Relaxed structures: P4/mbm Nb3B2(100) on P-3m1 TiTe2(0001)

6 cells of Nb3B2(100) on 10 of TiTe2(0001), with [001] along [1-100]; the film is strained by +1.8% and −0.4% in the plane and +0.0% along its normal. The learned potential PET-MAD placed the film on the substrate, for up to three pairs of terminations. DFT then relaxed up to 6 Å on each side of the interface, with the rest of the substrate held and the rest of the film rigid, and the same atoms of each slab alone.

The interface (48 B, 72 Nb, 40 Te and 20 Ti atoms), relaxed in r2SCAN+rVV10:
180
Lattice="0 6.5512 0 -18.9116 0 0 0 0 38.4" pbc="T T F"
Te -17.027 1.087 7.601
Te -13.245 1.087 7.601
Te -9.462 1.087 7.601
Te -5.68 1.087 7.601
Te -1.898 1.087 7.601
Te -15.136 4.363 7.601
Te -11.353 4.363 7.601
Te -7.571 4.363 7.601
Te -3.789 4.363 7.601
Te -0.006 4.363 7.601
Ti -17.032 3.262 9.318
Ti -13.249 3.262 9.318
Ti -9.467 3.262 9.318
Ti -5.684 3.262 9.318
Ti -1.902 3.262 9.318
Ti -15.14 6.538 9.318
Ti -11.358 6.538 9.318
Ti -7.576 6.538 9.318
Ti -3.793 6.538 9.318
Ti -0.011 6.538 9.318
Te -15.137 2.182 11.025
Te -11.354 2.182 11.025
Te -7.572 2.182 11.025
Te -3.79 2.182 11.025
Te -0.007 2.182 11.025
Te -17.028 5.458 11.025
Te -13.246 5.458 11.025
Te -9.463 5.458 11.025
Te -5.681 5.458 11.025
Te -1.899 5.458 11.025
Te -17.081 1.044 14.188
Te -13.235 1.089 14.242
Te -9.466 1.101 14.179
Te -5.705 1.064 14.216
Te -1.847 1.144 14.193
Te -11.369 4.309 14.222
Te -15.084 4.385 14.202
Te -7.552 4.386 14.206
Te -3.849 4.371 14.199
Te -0.029 4.367 14.224
Ti -15.189 0.062 15.837
Ti -3.691 0.063 15.782
Ti -16.961 3.255 15.754
Ti -9.404 3.311 15.831
Ti -11.29 6.497 15.824
Ti -7.658 0.026 15.915
Ti -5.723 3.178 15.886
Ti -1.997 3.361 15.877
Ti -0.097 6.447 15.944
Ti -13.301 3.22 15.957
Te -18.908 2.192 17.387
Te -5.603 5.449 17.406
Te -13.263 5.469 17.502
Te -15.279 2.148 17.645
Te -11.231 2.144 17.64
Te -9.487 5.406 17.648
Te -7.616 2.164 17.711
Te -3.784 2.179 17.705
Te -16.994 5.428 17.743
Te -2.015 5.468 17.734
Nb -18.717 0.388 19.62
Nb -5.988 3.692 19.641
Nb -12.316 0.412 19.706
Nb -6.034 0.398 19.688
Nb -18.619 3.693 19.701
Nb -12.44 3.674 19.678
B -7.542 5.309 20.241
B -13.85 2.02 20.278
B -1.276 2.044 20.281
B -7.574 2.052 20.264
B -13.897 5.329 20.329
B -1.243 5.303 20.288
Nb -3.799 2.041 20.538
Nb -16.392 2.058 20.509
Nb -10.16 2.071 20.546
Nb -10.092 5.326 20.497
Nb -3.801 5.343 20.549
Nb -16.439 5.33 20.564
B -18.81 2.042 21.37
B -12.532 2.048 21.443
B -6.222 2.058 21.394
B -18.823 5.331 21.435
B -12.514 5.322 21.399
B -6.21 5.322 21.394
Nb -14.449 0.417 21.811
Nb -8.15 0.406 21.788
Nb -1.839 0.409 21.818
Nb -14.462 3.676 21.825
Nb -8.142 3.695 21.785
Nb -1.83 3.683 21.808
Nb -17.539 0.411 22.631
Nb -11.231 0.409 22.637
Nb -4.935 0.409 22.637
Nb -17.541 3.683 22.639
Nb -11.234 3.686 22.635
Nb -4.929 3.687 22.628
B -15.808 2.048 23.065
B -3.196 2.047 23.077
B -9.498 2.05 23.064
B -15.81 5.323 23.083
B -9.497 5.324 23.06
B -3.198 5.324 23.064
Nb -7 2.049 23.75
Nb -13.295 2.048 23.774
Nb -0.688 2.045 23.761
Nb -13.301 5.321 23.762
Nb -6.992 5.324 23.759
Nb -0.689 5.323 23.768
B -17.116 2.046 24.387
B -10.811 2.048 24.39
B -4.508 2.049 24.388
B -17.117 5.324 24.392
B -10.808 5.323 24.385
B -4.51 5.322 24.388
Nb -15.335 0.411 24.852
Nb -9.032 0.411 24.852
Nb -2.728 0.411 24.852
Nb -15.335 3.686 24.852
Nb -9.032 3.686 24.852
Nb -2.728 3.686 24.852
Nb -18.485 0.408 25.732
Nb -12.181 0.408 25.732
Nb -5.877 0.408 25.732
Nb -18.485 3.684 25.732
Nb -12.181 3.684 25.732
Nb -5.877 3.684 25.732
B -13.965 2.047 26.183
B -7.661 2.047 26.183
B -1.357 2.047 26.183
B -13.965 5.323 26.183
B -7.661 5.323 26.183
B -1.357 5.323 26.183
Nb -16.449 2.048 26.824
Nb -10.145 2.048 26.824
Nb -3.842 2.048 26.824
Nb -16.449 5.323 26.824
Nb -10.145 5.323 26.824
Nb -3.842 5.323 26.824
B -12.647 2.048 27.496
B -6.343 2.048 27.496
B -0.04 2.048 27.496
B -12.647 5.324 27.496
B -6.343 5.324 27.496
B -0.04 5.324 27.496
Nb -14.412 0.41 27.938
Nb -8.108 0.41 27.938
Nb -1.804 0.41 27.938
Nb -14.412 3.686 27.938
Nb -8.108 3.686 27.938
Nb -1.804 3.686 27.938
Nb -17.565 0.41 28.784
Nb -11.261 0.41 28.784
Nb -4.957 0.41 28.784
Nb -17.565 3.685 28.784
Nb -11.261 3.685 28.784
Nb -4.957 3.685 28.784
B -15.701 2.047 29.186
B -9.398 2.047 29.186
B -3.094 2.047 29.186
B -15.701 5.322 29.186
B -9.398 5.322 29.186
B -3.094 5.322 29.186
Nb -13.301 2.044 30.045
Nb -6.997 2.044 30.045
Nb -0.693 2.044 30.045
Nb -13.301 5.32 30.045
Nb -6.997 5.32 30.045
Nb -0.693 5.32 30.045
B -16.998 2.048 30.371
B -10.694 2.048 30.371
B -4.39 2.048 30.371
B -16.998 5.324 30.371
B -10.694 5.324 30.371
B -4.39 5.324 30.371
Nb -15.489 0.409 30.862
Nb -9.185 0.409 30.862
Nb -2.881 0.409 30.862
Nb -15.489 3.684 30.862
Nb -9.185 3.684 30.862
Nb -2.881 3.684 30.862

The strained slab of P4/mbm Nb3B2(100) alone (48 B and 72 Nb atoms), relaxed in r2SCAN+rVV10:
120
Lattice="0 6.5512 0 -18.9116 0 0 0 0 25.6" pbc="T T F"
Nb -18.594 0.406 7.241
Nb -12.29 0.406 7.241
Nb -5.986 0.406 7.241
Nb -18.594 3.682 7.241
Nb -12.29 3.682 7.241
Nb -5.986 3.682 7.241
B -13.79 2.044 7.708
B -7.486 2.044 7.708
B -1.182 2.044 7.708
B -13.79 5.319 7.708
B -7.486 5.319 7.708
B -1.183 5.319 7.708
Nb -16.377 2.044 8.047
Nb -10.073 2.044 8.047
Nb -3.769 2.044 8.047
Nb -16.377 5.319 8.047
Nb -10.073 5.319 8.047
Nb -3.769 5.319 8.047
B -18.802 2.044 8.911
B -12.498 2.044 8.911
B -6.194 2.044 8.911
B -18.802 5.319 8.911
B -12.498 5.319 8.911
B -6.195 5.319 8.911
Nb -14.432 0.406 9.296
Nb -8.128 0.406 9.296
Nb -1.825 0.406 9.296
Nb -14.432 3.682 9.296
Nb -8.128 3.682 9.296
Nb -1.825 3.682 9.296
Nb -17.535 0.406 10.149
Nb -11.231 0.406 10.149
Nb -4.927 0.406 10.149
Nb -17.535 3.681 10.149
Nb -11.231 3.681 10.149
Nb -4.927 3.681 10.149
B -15.798 2.044 10.576
B -9.494 2.044 10.576
B -3.19 2.044 10.576
B -15.798 5.319 10.576
B -9.494 5.319 10.576
B -3.19 5.319 10.576
Nb -13.293 2.043 11.261
Nb -6.989 2.044 11.261
Nb -0.685 2.043 11.261
Nb -13.293 5.319 11.261
Nb -6.989 5.319 11.261
Nb -0.685 5.319 11.261
B -17.109 2.044 11.9
B -10.806 2.044 11.9
B -4.502 2.044 11.9
B -17.109 5.319 11.9
B -10.806 5.319 11.9
B -4.502 5.319 11.9
Nb -15.329 0.407 12.361
Nb -9.025 0.407 12.361
Nb -2.721 0.407 12.361
Nb -15.329 3.682 12.361
Nb -9.025 3.682 12.361
Nb -2.721 3.682 12.361
Nb -18.478 0.404 13.241
Nb -12.174 0.404 13.241
Nb -5.87 0.404 13.241
Nb -18.478 3.68 13.241
Nb -12.174 3.68 13.241
Nb -5.87 3.68 13.241
B -13.958 2.044 13.691
B -7.654 2.044 13.691
B -1.35 2.044 13.691
B -13.958 5.319 13.691
B -7.654 5.319 13.691
B -1.35 5.319 13.691
Nb -16.442 2.044 14.333
Nb -10.139 2.044 14.333
Nb -3.835 2.044 14.333
Nb -16.442 5.319 14.333
Nb -10.139 5.319 14.333
Nb -3.835 5.319 14.333
B -12.64 2.044 15.005
B -6.337 2.044 15.005
B -0.033 2.044 15.005
B -12.64 5.32 15.005
B -6.337 5.32 15.005
B -0.033 5.32 15.005
Nb -14.405 0.406 15.447
Nb -8.101 0.406 15.447
Nb -1.797 0.406 15.447
Nb -14.405 3.682 15.447
Nb -8.101 3.682 15.447
Nb -1.797 3.682 15.447
Nb -17.558 0.406 16.293
Nb -11.254 0.406 16.293
Nb -4.95 0.406 16.293
Nb -17.558 3.681 16.293
Nb -11.254 3.681 16.293
Nb -4.95 3.681 16.293
B -15.694 2.043 16.695
B -9.391 2.043 16.695
B -3.087 2.043 16.695
B -15.694 5.319 16.695
B -9.391 5.319 16.695
B -3.087 5.319 16.695
Nb -13.294 2.041 17.553
Nb -6.99 2.041 17.553
Nb -0.686 2.041 17.553
Nb -13.294 5.316 17.553
Nb -6.99 5.316 17.553
Nb -0.686 5.316 17.553
B -16.991 2.044 17.88
B -10.687 2.044 17.88
B -4.383 2.044 17.88
B -16.991 5.32 17.88
B -10.687 5.32 17.88
B -4.383 5.32 17.88
Nb -15.482 0.405 18.371
Nb -9.178 0.405 18.371
Nb -2.874 0.405 18.371
Nb -15.482 3.681 18.371
Nb -9.178 3.681 18.371
Nb -2.874 3.681 18.371

The interface (48 B, 72 Nb, 40 Te and 20 Ti atoms), relaxed in r2SCAN+rVV10:
180
Lattice="0 6.5512 0 -18.9116 0 0 0 0 38.4" pbc="T T F"
Te -17.027 1.087 7.552
Te -13.245 1.087 7.552
Te -9.462 1.087 7.552
Te -5.68 1.087 7.552
Te -1.898 1.087 7.552
Te -15.136 4.363 7.552
Te -11.353 4.363 7.552
Te -7.571 4.363 7.552
Te -3.789 4.363 7.552
Te -0.006 4.363 7.552
Ti -17.032 3.262 9.268
Ti -13.249 3.262 9.268
Ti -9.467 3.262 9.268
Ti -5.684 3.262 9.268
Ti -1.902 3.262 9.268
Ti -15.14 6.538 9.268
Ti -11.358 6.538 9.268
Ti -7.576 6.538 9.268
Ti -3.793 6.538 9.268
Ti -0.011 6.538 9.268
Te -15.137 2.182 10.976
Te -11.354 2.182 10.976
Te -7.572 2.182 10.976
Te -3.79 2.182 10.976
Te -0.007 2.182 10.976
Te -17.028 5.458 10.976
Te -13.246 5.458 10.976
Te -9.463 5.458 10.976
Te -5.681 5.458 10.976
Te -1.899 5.458 10.976
Te -17.012 1.058 14.142
Te -1.907 1.148 14.085
Te -18.882 4.4 14.109
Te -15.159 4.413 14.104
Te -13.175 1.109 14.241
Te -9.597 1.076 14.222
Te -5.673 1.094 14.152
Te -11.358 4.336 14.233
Te -7.525 4.395 14.204
Te -3.862 4.363 14.158
Ti -1.883 3.393 15.704
Ti -15.066 0.046 15.799
Ti -3.692 0.022 15.797
Ti -0.118 0.038 15.799
Ti -7.641 0.158 15.761
Ti -16.977 3.195 15.781
Ti -9.329 3.298 15.838
Ti -13.404 3.373 15.827
Ti -5.686 3.128 15.938
Ti -11.431 6.301 16.028
Te -11.432 2.165 17.299
Te -5.745 5.482 17.323
Te -17.017 5.458 17.362
Te -0.045 2.259 17.471
Te -3.554 2.202 17.632
Te -1.942 5.444 17.586
Te -15.147 2.19 17.689
Te -7.647 2.175 17.728
Te -9.316 5.459 17.738
Te -13.401 5.462 17.878
Nb -11.261 0.383 19.391
Nb -4.836 0.433 19.441
Nb -17.655 0.604 19.428
Nb -17.357 3.585 19.407
Nb -5.131 3.752 19.398
Nb -11.249 3.877 19.409
B -13.38 0.494 20.376
B -7.074 0.495 20.418
B -0.82 0.476 20.42
B -13.366 3.757 20.424
B -7.135 3.756 20.422
B -0.777 3.779 20.378
Nb -2.693 5.391 20.548
Nb -15.33 2.108 20.605
Nb -8.973 2.111 20.587
Nb -2.706 2.13 20.589
Nb -15.284 5.397 20.593
Nb -9.023 5.398 20.611
Nb -18.446 2.126 21.535
Nb -12.111 2.122 21.505
Nb -5.819 2.108 21.522
Nb -18.418 5.387 21.48
Nb -12.121 5.397 21.55
Nb -5.826 5.4 21.526
B -16.662 0.477 21.843
B -10.346 0.488 21.843
B -10.348 3.751 21.849
B -4.049 3.76 21.827
B -4.039 0.475 21.853
B -16.651 3.757 21.858
Nb -14.229 0.472 22.568
Nb -7.932 0.489 22.585
Nb -1.629 0.476 22.588
Nb -7.932 3.745 22.592
Nb -14.232 3.76 22.579
Nb -1.627 3.765 22.568
B -18.006 0.47 23.249
B -17.998 3.762 23.247
B -11.701 0.492 23.25
B -5.391 0.476 23.257
B -11.699 3.746 23.256
B -5.398 3.756 23.254
Nb -16.227 2.113 23.692
Nb -9.921 2.116 23.7
Nb -3.617 2.12 23.689
Nb -16.222 5.394 23.692
Nb -9.924 5.394 23.698
Nb -3.619 5.388 23.689
Nb -13.067 2.116 24.559
Nb -6.759 2.118 24.566
Nb -0.457 2.119 24.563
Nb -13.065 5.394 24.565
Nb -6.761 5.393 24.564
Nb -0.456 5.391 24.557
B -14.845 0.476 25.021
B -8.541 0.476 25.021
B -2.237 0.476 25.021
B -14.845 3.751 25.021
B -8.541 3.751 25.021
B -2.237 3.751 25.021
Nb -17.34 0.48 25.678
Nb -11.036 0.48 25.678
Nb -4.733 0.48 25.678
Nb -17.34 3.756 25.678
Nb -11.036 3.756 25.678
Nb -4.733 3.756 25.678
B -13.522 0.481 26.296
B -7.218 0.481 26.296
B -0.915 0.481 26.296
B -13.522 3.756 26.296
B -7.218 3.756 26.296
B -0.915 3.756 26.296
Nb -15.336 2.117 26.786
Nb -9.032 2.117 26.786
Nb -2.728 2.117 26.786
Nb -15.336 5.393 26.786
Nb -9.032 5.393 26.786
Nb -2.728 5.393 26.786
Nb -18.447 2.117 27.635
Nb -12.143 2.117 27.635
Nb -5.84 2.117 27.635
Nb -18.447 5.393 27.635
Nb -12.143 5.393 27.635
Nb -5.84 5.393 27.635
B -16.691 0.481 28.142
B -10.387 0.481 28.142
B -4.083 0.481 28.142
B -16.691 3.756 28.142
B -10.387 3.756 28.142
B -4.083 3.756 28.142
Nb -14.199 0.479 28.708
Nb -7.895 0.479 28.708
Nb -1.591 0.479 28.708
Nb -14.199 3.754 28.708
Nb -7.895 3.754 28.708
Nb -1.591 3.754 28.708
B -18.047 0.479 29.388
B -11.743 0.479 29.388
B -5.439 0.479 29.388
B -18.047 3.755 29.388
B -11.743 3.755 29.388
B -5.439 3.755 29.388
Nb -16.26 2.118 29.916
Nb -9.956 2.118 29.916
Nb -3.652 2.118 29.916
Nb -16.26 5.394 29.916
Nb -9.956 5.394 29.916
Nb -3.652 5.394 29.916
Nb -13.192 2.116 30.663
Nb -6.888 2.116 30.663
Nb -0.584 2.116 30.663
Nb -13.192 5.392 30.663
Nb -6.888 5.392 30.663
Nb -0.584 5.392 30.663
B -14.812 0.483 30.893
B -8.508 0.483 30.893
B -2.204 0.483 30.893
B -14.812 3.758 30.893
B -8.508 3.758 30.893
B -2.204 3.758 30.893

The strained slab of P4/mbm Nb3B2(100) alone (48 B and 72 Nb atoms), relaxed in r2SCAN+rVV10:
120
Lattice="0 6.5512 0 -18.9116 0 0 0 0 25.6" pbc="T T F"
Nb -11.028 0.435 7.128
Nb -17.319 0.478 7.132
Nb -4.718 0.466 7.13
Nb -17.615 3.764 7.086
Nb -11.313 3.826 7.084
Nb -5.015 3.779 7.085
B -13.483 0.492 7.941
B -7.184 0.485 7.941
B -0.882 0.484 7.942
B -13.459 3.755 7.929
B -7.16 3.754 7.929
B -0.854 3.756 7.928
Nb -15.313 2.117 8.184
Nb -9.01 2.112 8.176
Nb -2.705 2.114 8.181
Nb -15.307 5.401 8.181
Nb -9.002 5.398 8.185
Nb -2.7 5.4 8.182
Nb -18.433 2.106 9.037
Nb -12.127 2.109 9.035
Nb -5.826 2.107 9.036
Nb -18.434 5.411 9.036
Nb -12.131 5.411 9.047
Nb -5.826 5.41 9.041
B -16.68 3.759 9.439
B -10.375 3.759 9.439
B -4.073 3.758 9.439
B -16.657 0.482 9.456
B -10.353 0.482 9.454
B -4.05 0.482 9.455
Nb -1.633 3.757 10.15
Nb -14.237 0.485 10.17
Nb -7.935 0.486 10.171
Nb -1.63 0.484 10.172
Nb -14.241 3.756 10.15
Nb -7.937 3.754 10.151
B -18.018 0.483 10.823
B -11.715 0.488 10.824
B -5.411 0.484 10.824
B -18.024 3.759 10.819
B -11.72 3.756 10.82
B -5.416 3.757 10.82
Nb -16.248 2.121 11.268
Nb -9.944 2.121 11.267
Nb -3.64 2.121 11.267
Nb -16.247 5.396 11.268
Nb -9.943 5.396 11.269
Nb -3.64 5.396 11.268
Nb -13.079 2.123 12.128
Nb -6.775 2.123 12.129
Nb -0.472 2.123 12.129
Nb -13.081 5.395 12.131
Nb -6.776 5.394 12.13
Nb -0.472 5.394 12.129
B -14.861 0.48 12.595
B -8.557 0.48 12.595
B -2.253 0.48 12.595
B -14.861 3.756 12.595
B -8.557 3.756 12.595
B -2.253 3.756 12.595
Nb -17.356 0.485 13.251
Nb -11.052 0.485 13.251
Nb -4.748 0.485 13.251
Nb -17.356 3.76 13.251
Nb -11.052 3.76 13.251
Nb -4.748 3.76 13.251
B -13.538 0.485 13.87
B -7.235 0.485 13.87
B -0.931 0.485 13.87
B -13.538 3.761 13.87
B -7.235 3.761 13.87
B -0.931 3.761 13.87
Nb -15.352 2.122 14.359
Nb -9.048 2.122 14.359
Nb -2.744 2.122 14.359
Nb -15.352 5.397 14.359
Nb -9.048 5.397 14.359
Nb -2.744 5.397 14.359
Nb -18.463 2.122 15.209
Nb -12.159 2.122 15.209
Nb -5.856 2.122 15.209
Nb -18.463 5.397 15.209
Nb -12.159 5.397 15.209
Nb -5.856 5.397 15.209
B -16.707 0.485 15.716
B -10.403 0.485 15.716
B -4.099 0.485 15.716
B -16.707 3.761 15.716
B -10.403 3.761 15.716
B -4.099 3.761 15.716
Nb -14.215 0.483 16.282
Nb -7.911 0.483 16.282
Nb -1.607 0.483 16.282
Nb -14.215 3.759 16.282
Nb -7.911 3.759 16.282
Nb -1.607 3.759 16.282
B -18.063 0.484 16.961
B -11.759 0.484 16.961
B -5.455 0.484 16.961
B -18.063 3.759 16.961
B -11.759 3.759 16.961
B -5.455 3.759 16.961
Nb -16.276 2.123 17.49
Nb -9.972 2.123 17.49
Nb -3.668 2.123 17.49
Nb -16.276 5.398 17.49
Nb -9.972 5.398 17.49
Nb -3.668 5.398 17.49
Nb -13.208 2.121 18.237
Nb -6.904 2.121 18.237
Nb -0.6 2.121 18.237
Nb -13.208 5.396 18.237
Nb -6.904 5.396 18.237
Nb -0.6 5.396 18.237
B -14.828 0.487 18.466
B -8.524 0.487 18.466
B -2.22 0.487 18.466
B -14.828 3.763 18.466
B -8.524 3.763 18.466
B -2.22 3.763 18.466

The interface (48 B, 72 Nb, 40 Te and 20 Ti atoms), relaxed in r2SCAN+rVV10:
180
Lattice="0 6.5512 0 -18.9116 0 0 0 0 38.4" pbc="T T F"
Te -17.027 1.087 7.537
Te -13.245 1.087 7.537
Te -9.462 1.087 7.537
Te -5.68 1.087 7.537
Te -1.898 1.087 7.537
Te -15.136 4.363 7.537
Te -11.353 4.363 7.537
Te -7.571 4.363 7.537
Te -3.789 4.363 7.537
Te -0.006 4.363 7.537
Ti -17.032 3.262 9.254
Ti -13.249 3.262 9.254
Ti -9.467 3.262 9.254
Ti -5.684 3.262 9.254
Ti -1.902 3.262 9.254
Ti -15.14 6.538 9.254
Ti -11.358 6.538 9.254
Ti -7.576 6.538 9.254
Ti -3.793 6.538 9.254
Ti -0.011 6.538 9.254
Te -15.137 2.182 10.962
Te -11.354 2.182 10.962
Te -7.572 2.182 10.962
Te -3.79 2.182 10.962
Te -0.007 2.182 10.962
Te -17.028 5.458 10.962
Te -13.246 5.458 10.962
Te -9.463 5.458 10.962
Te -5.681 5.458 10.962
Te -1.899 5.458 10.962
Te -17.079 1.133 14.106
Te -1.948 1.119 14.11
Te -15.173 4.379 14.107
Te -0.002 4.494 14.119
Te -9.516 1.039 14.193
Te -13.283 1.182 14.159
Te -5.688 1.17 14.177
Te -3.832 4.327 14.182
Te -11.372 4.427 14.172
Te -7.591 4.393 14.165
Ti -15.199 0.002 15.725
Ti -1.753 3.297 15.714
Ti -11.516 0.045 15.818
Ti -7.502 0.058 15.802
Ti -0.079 0.192 15.847
Ti -9.502 3.237 15.777
Ti -17.083 3.281 15.758
Ti -13.283 3.443 15.838
Ti -3.796 6.508 15.762
Ti -5.791 3.343 15.873
Te -15.165 2.188 17.44
Te -1.921 5.437 17.438
Te -17.119 5.48 17.427
Te -11.435 2.209 17.521
Te -3.666 2.176 17.513
Te -9.464 5.445 17.517
Te -7.673 2.166 17.589
Te -13.472 5.532 17.712
Te -5.675 5.514 17.672
Te -0.022 2.335 17.761
B -15.024 1.936 19.602
B -8.78 1.921 19.554
B -2.487 1.965 19.591
B -15.02 5.213 19.565
B -8.698 5.216 19.614
B -2.468 5.203 19.556
Nb -4.184 0.312 19.735
Nb -16.823 3.584 19.658
Nb -10.556 0.346 19.758
Nb -16.806 0.359 19.801
Nb -10.471 3.61 19.777
Nb -4.267 3.646 19.817
Nb -13.578 0.307 20.592
Nb -7.265 0.282 20.595
Nb -0.985 0.334 20.599
Nb -13.579 3.582 20.603
Nb -7.281 3.601 20.61
Nb -0.956 3.562 20.556
B -18.108 1.949 21.089
B -11.805 1.957 21.106
B -5.509 1.955 21.075
B -18.12 5.237 21.064
B -11.801 5.224 21.073
B -5.507 5.23 21.127
Nb -15.678 1.977 21.748
Nb -9.363 1.966 21.735
Nb -15.683 5.243 21.729
Nb -3.053 5.248 21.737
Nb -3.082 1.974 21.762
Nb -9.384 5.252 21.762
B -13.185 1.96 22.33
B -6.879 1.951 22.331
B -0.582 1.96 22.327
B -13.185 5.229 22.332
B -6.887 5.235 22.346
B -0.575 5.233 22.309
Nb -17.718 0.323 22.838
Nb -11.414 0.325 22.842
Nb -5.109 0.322 22.841
Nb -17.716 3.601 22.818
Nb -11.413 3.598 22.845
Nb -5.111 3.599 22.853
Nb -14.534 0.325 23.691
Nb -8.232 0.323 23.694
Nb -1.926 0.323 23.691
Nb -14.54 3.599 23.688
Nb -8.23 3.599 23.695
Nb -1.923 3.601 23.69
B -16.34 1.962 24.158
B -10.038 1.96 24.159
B -3.729 1.96 24.162
B -16.341 5.237 24.155
B -10.035 5.236 24.163
B -3.731 5.237 24.158
Nb -18.832 1.961 24.814
Nb -12.528 1.961 24.814
Nb -6.225 1.961 24.814
Nb -18.832 5.236 24.814
Nb -12.528 5.236 24.814
Nb -6.225 5.236 24.814
B -15.024 1.965 25.47
B -8.72 1.965 25.47
B -2.416 1.965 25.47
B -15.024 5.241 25.47
B -8.72 5.241 25.47
B -2.416 5.241 25.47
Nb -16.803 0.323 25.901
Nb -10.499 0.323 25.901
Nb -4.196 0.323 25.901
Nb -16.803 3.599 25.901
Nb -10.499 3.599 25.901
Nb -4.196 3.599 25.901
Nb -13.652 0.323 26.796
Nb -7.349 0.323 26.796
Nb -1.045 0.323 26.796
Nb -13.652 3.599 26.796
Nb -7.349 3.599 26.796
Nb -1.045 3.599 26.796
B -18.19 1.961 27.215
B -11.886 1.961 27.215
B -5.583 1.961 27.215
B -18.19 5.237 27.215
B -11.886 5.237 27.215
B -5.583 5.237 27.215
Nb -15.668 1.96 27.911
Nb -9.364 1.96 27.911
Nb -3.061 1.96 27.911
Nb -15.668 5.236 27.911
Nb -9.364 5.236 27.911
Nb -3.061 5.236 27.911
B -13.237 1.96 28.597
B -6.933 1.96 28.597
B -0.629 1.96 28.597
B -13.237 5.235 28.597
B -6.933 5.235 28.597
B -0.629 5.235 28.597
Nb -17.775 0.323 28.976
Nb -11.471 0.323 28.976
Nb -5.168 0.323 28.976
Nb -17.775 3.598 28.976
Nb -11.471 3.598 28.976
Nb -5.168 3.598 28.976
Nb -14.603 0.322 29.851
Nb -8.299 0.322 29.851
Nb -1.995 0.322 29.851
Nb -14.603 3.598 29.851
Nb -8.299 3.598 29.851
Nb -1.995 3.598 29.851
B -16.485 1.962 30.116
B -10.181 1.962 30.116
B -3.877 1.962 30.116
B -16.485 5.238 30.116
B -10.181 5.238 30.116
B -3.877 5.238 30.116
Nb -18.689 1.958 30.923
Nb -12.385 1.958 30.923
Nb -6.081 1.958 30.923
Nb -18.689 5.234 30.923
Nb -12.385 5.234 30.923
Nb -6.081 5.234 30.923

The strained slab of P4/mbm Nb3B2(100) alone (48 B and 72 Nb atoms), relaxed in r2SCAN+rVV10:
120
Lattice="0 6.5512 0 -18.9116 0 0 0 0 25.6" pbc="T T F"
B -15.058 1.984 7.118
B -8.754 1.984 7.118
B -2.45 1.984 7.118
B -15.058 5.259 7.118
B -8.754 5.259 7.118
B -2.45 5.26 7.119
Nb -16.684 0.346 7.339
Nb -10.38 0.346 7.339
Nb -4.076 0.346 7.339
Nb -16.684 3.622 7.339
Nb -10.38 3.622 7.339
Nb -4.076 3.622 7.339
Nb -13.624 0.346 8.086
Nb -7.32 0.346 8.086
Nb -1.016 0.346 8.086
Nb -13.624 3.622 8.086
Nb -7.32 3.622 8.086
Nb -1.016 3.622 8.086
B -18.118 1.984 8.596
B -11.814 1.984 8.596
B -5.51 1.984 8.596
B -18.118 5.259 8.596
B -11.814 5.259 8.596
B -5.51 5.259 8.596
Nb -15.701 1.984 9.311
Nb -9.397 1.984 9.311
Nb -3.093 1.984 9.311
Nb -15.701 5.26 9.311
Nb -9.397 5.26 9.311
Nb -3.093 5.26 9.311
B -13.2 1.984 9.843
B -6.896 1.984 9.843
B -0.593 1.984 9.843
B -13.2 5.26 9.843
B -6.896 5.26 9.843
B -0.593 5.26 9.843
Nb -17.755 0.346 10.371
Nb -11.451 0.346 10.371
Nb -5.147 0.346 10.371
Nb -17.755 3.622 10.371
Nb -11.451 3.622 10.371
Nb -5.147 3.622 10.371
Nb -14.543 0.346 11.232
Nb -8.239 0.346 11.232
Nb -1.935 0.346 11.232
Nb -14.543 3.622 11.232
Nb -8.239 3.622 11.232
Nb -1.935 3.622 11.232
B -16.363 1.984 11.707
B -10.059 1.984 11.707
B -3.755 1.984 11.707
B -16.363 5.259 11.707
B -10.059 5.259 11.707
B -3.755 5.259 11.707
Nb -18.85 1.983 12.355
Nb -12.546 1.983 12.355
Nb -6.243 1.983 12.355
Nb -18.85 5.258 12.355
Nb -12.546 5.258 12.355
Nb -6.243 5.258 12.355
B -15.042 1.987 13.011
B -8.738 1.987 13.011
B -2.434 1.987 13.011
B -15.042 5.263 13.011
B -8.738 5.263 13.011
B -2.434 5.263 13.011
Nb -16.821 0.345 13.442
Nb -10.517 0.345 13.442
Nb -4.214 0.345 13.442
Nb -16.821 3.621 13.442
Nb -10.517 3.621 13.442
Nb -4.214 3.621 13.442
Nb -13.671 0.345 14.337
Nb -7.367 0.345 14.337
Nb -1.063 0.345 14.337
Nb -13.671 3.621 14.337
Nb -7.367 3.621 14.337
Nb -1.063 3.621 14.337
B -18.208 1.983 14.756
B -11.905 1.983 14.756
B -5.601 1.983 14.756
B -18.208 5.259 14.756
B -11.905 5.259 14.756
B -5.601 5.259 14.756
Nb -15.686 1.982 15.452
Nb -9.382 1.982 15.452
Nb -3.079 1.982 15.452
Nb -15.686 5.258 15.452
Nb -9.382 5.258 15.452
Nb -3.079 5.258 15.452
B -13.255 1.982 16.138
B -6.951 1.982 16.138
B -0.647 1.982 16.138
B -13.255 5.257 16.138
B -6.951 5.257 16.138
B -0.647 5.257 16.138
Nb -17.793 0.345 16.517
Nb -11.489 0.345 16.517
Nb -5.186 0.345 16.517
Nb -17.793 3.62 16.517
Nb -11.489 3.62 16.517
Nb -5.186 3.62 16.517
Nb -14.621 0.344 17.392
Nb -8.317 0.344 17.392
Nb -2.013 0.344 17.392
Nb -14.621 3.62 17.392
Nb -8.317 3.62 17.392
Nb -2.013 3.62 17.392
B -16.503 1.984 17.657
B -10.199 1.984 17.657
B -3.895 1.984 17.657
B -16.503 5.26 17.657
B -10.199 5.26 17.657
B -3.895 5.26 17.657
Nb -18.707 1.981 18.464
Nb -12.403 1.981 18.464
Nb -6.099 1.981 18.464
Nb -18.707 5.256 18.464
Nb -12.403 5.256 18.464
Nb -6.099 5.256 18.464
